Relaxed structures: R-3 CaPtF6(01-12) on F-43m InSb(110)

4 cells of CaPtF6(01-12) on 4 of InSb(110), with [20-2-1] along [1-1-2]; the film is strained by +4.7% and −1.7% in the plane and +0.1% along its normal. The learned potential PET-MAD placed the film on the substrate, for up to three pairs of terminations. DFT then relaxed up to 6 Å on each side of the interface, with the rest of the substrate held and the rest of the film rigid, and the same atoms of each slab alone.

The strained slab of R-3 CaPtF6(01-12) alone (20 Ca, 120 F and 20 Pt atoms), relaxed in r2SCAN+rVV10:
160
Lattice="4.6157 6.5275 0 -13.847 6.5275 0 0 0 32" pbc="T T F"
F -3.366 1.927 6.659
F 2.402 3.558 6.66
F -10.296 5.191 6.662
F -4.524 6.824 6.661
F -3.045 4.798 7.724
F 2.727 6.43 7.726
F -9.967 8.061 7.726
F -4.2 9.692 7.725
F 1.044 1.523 7.905
F -5.882 4.791 7.907
F -0.11 6.42 7.904
F -7.036 9.685 7.909
Pt -4.423 6.004 8.373
Pt 1.347 7.636 8.371
Pt -11.346 9.266 8.372
Pt -5.577 10.898 8.374
Ca -0.985 4.399 8.471
Ca -7.907 7.66 8.472
Ca -2.139 9.295 8.471
Ca -9.06 12.556 8.472
F -1.812 2.324 8.828
F -8.733 5.585 8.828
F -2.964 7.218 8.827
F -9.889 10.482 8.829
F -4.641 2.316 9.03
F 1.128 3.946 9.032
F -11.563 5.579 9.037
F -5.793 7.213 9.035
F -4.362 5.167 10.164
F 1.405 6.8 10.163
F -11.288 8.43 10.164
F -5.515 10.062 10.165
F -0.283 0.223 10.505
F -7.206 3.487 10.505
F -1.437 5.118 10.505
F -8.36 8.382 10.505
F -0.167 3.002 11.552
F -7.09 6.266 11.552
F -1.321 7.898 11.552
F -8.245 11.162 11.552
F -2.95 3.042 11.684
F 2.82 4.674 11.684
F -9.873 6.306 11.684
F -4.104 7.937 11.684
Pt -1.508 4.229 12.23
Ca -4.957 5.846 12.198
Pt -8.432 7.493 12.23
Ca 0.813 7.478 12.197
Ca -11.881 9.11 12.197
Pt -2.662 9.125 12.23
Ca -6.111 10.742 12.198
Pt -9.586 12.389 12.23
F -5.839 3.794 12.775
F -0.07 5.426 12.775
F -12.763 7.058 12.775
F -6.993 8.69 12.775
F -2.841 5.453 12.909
F 2.928 7.085 12.909
F -9.765 8.717 12.909
F -3.995 10.349 12.909
F -1.618 3.34 13.944
F -8.541 6.604 13.944
F -2.772 8.236 13.944
F -9.695 11.5 13.944
F 1.39 3.296 14.271
F -5.534 6.56 14.271
F 0.236 8.192 14.271
F -6.688 11.456 14.271
F -4.304 4.449 15.306
F 1.466 6.081 15.306
F -11.227 7.713 15.306
F -5.458 9.345 15.306
F -0.154 1.208 15.439
F -7.077 4.472 15.439
F -1.307 6.104 15.439
F -8.231 9.368 15.439
Pt 1.287 2.408 16.001
Ca -2.173 4.037 16.002
Pt -5.637 5.672 16.001
Ca 3.596 5.669 16.002
Ca -9.097 7.301 16.002
Pt 0.133 7.303 16.001
Ca -3.327 8.933 16.002
Pt -6.791 10.567 16.001
F -3.043 1.974 16.562
F -9.966 5.238 16.562
F -4.197 6.87 16.562
F -11.12 10.134 16.562
F -0.045 3.633 16.695
F -6.968 6.897 16.695
F -1.199 8.529 16.695
F -8.122 11.792 16.695
F -5.745 4.784 17.731
F 0.024 6.416 17.731
F -12.669 8.048 17.731
F -6.899 9.68 17.731
F -2.738 4.74 18.058
F 3.032 6.372 18.058
F -9.661 8.004 18.058
F -3.892 9.636 18.058
F -1.507 2.629 19.093
F -8.431 5.893 19.093
F -2.661 7.525 19.093
F -9.585 10.789 19.093
F -4.281 2.652 19.226
F 1.489 4.284 19.226
F -11.204 5.916 19.226
F -5.435 7.547 19.226
Ca 0.623 2.217 19.789
Pt -2.841 3.851 19.788
Ca -6.3 5.481 19.789
Pt 2.929 5.483 19.788
Pt -9.764 7.115 19.788
Ca -0.531 7.113 19.789
Pt -3.994 8.747 19.788
Ca -7.454 10.377 19.789
F -0.247 0.145 20.347
F -7.17 3.408 20.347
F -1.401 5.04 20.347
F -8.324 8.304 20.347
F -4.185 5.072 20.483
F 1.584 6.704 20.483
F -11.109 8.336 20.483
F -5.339 9.968 20.483
F -2.904 2.945 21.508
F 2.866 4.577 21.508
F -9.827 6.209 21.508
F -4.058 7.841 21.508
F 0.021 2.889 21.85
F -6.902 6.152 21.85
F -1.132 7.784 21.85
F -8.056 11.048 21.85
F -5.491 4.12 23
F 0.278 5.752 23
F -12.415 7.384 23
F -6.645 9.016 23
F -1.396 0.864 23.192
F -8.319 4.128 23.192
F -2.55 5.76 23.192
F -9.473 9.024 23.192
Ca -3.363 3.667 23.519
Ca 2.407 5.298 23.519
Ca -10.286 6.93 23.519
Ca -4.517 8.562 23.519
Pt 0.065 2.07 23.651
Pt -6.858 5.334 23.651
Pt -1.088 6.966 23.651
Pt -8.012 10.23 23.651
F 1.523 3.284 24.116
F -5.401 6.547 24.116
F 0.369 8.179 24.116
F -6.555 11.443 24.116
F -1.306 3.288 24.292
F -8.23 6.552 24.292
F -2.46 8.184 24.292
F -9.384 11.448 24.292
F 0.149 1.264 25.37
F -6.775 4.527 25.37
F -1.005 6.159 25.37
F -7.929 9.423 25.37
